Relaxed crystal structures

IrSn4 (I41/acd), relaxed in r2SCAN:
{"group": "I4_1/acd", "origin": 2, "cell": {"a": 6.332, "c": 23.145}, "sites": [["Ir", "8b", 0, 0.25, 0.125], ["Sn", "32g", 0.1766, 0.0743, 0.4386]]}

Zr2RuIrSn2 (P-4m2), relaxed in r2SCAN:
{"group": "P-4m2", "cell": {"a": 4.495, "c": 6.356}, "sites": [["Ir", "1a", 0, 0, 0], ["Ru", "1c", 0.5, 0.5, 0.5], ["Zr", "2g", 0, 0.5, 0.2485], ["Sn", "2g", 0, 0.5, 0.7439]]}

Zr2RhIrSn2 (P-4m2), relaxed in r2SCAN:
{"group": "P-4m2", "cell": {"a": 4.49, "c": 6.348}, "sites": [["Ir", "1a", 0, 0, 0], ["Rh", "1c", 0.5, 0.5, 0.5], ["Zr", "2g", 0, 0.5, 0.2496], ["Sn", "2g", 0, 0.5, 0.7508]]}

LuHf2Ir3Sn3 (Imm2), relaxed in r2SCAN:
{"group": "Imm2", "cell": {"a": 4.511, "b": 13.551, "c": 6.382}, "sites": [["Lu", "2a", 0, 0, 0], ["Hf", "4d", 0, 0.331, 0.0058], ["Sn", "2a", 0, 0, 0.4946], ["Sn", "4d", 0, 0.3345, 0.5095], ["Ir", "2b", 0, 0.5, 0.2358], ["Ir", "4d", 0, 0.171, 0.2632]]}
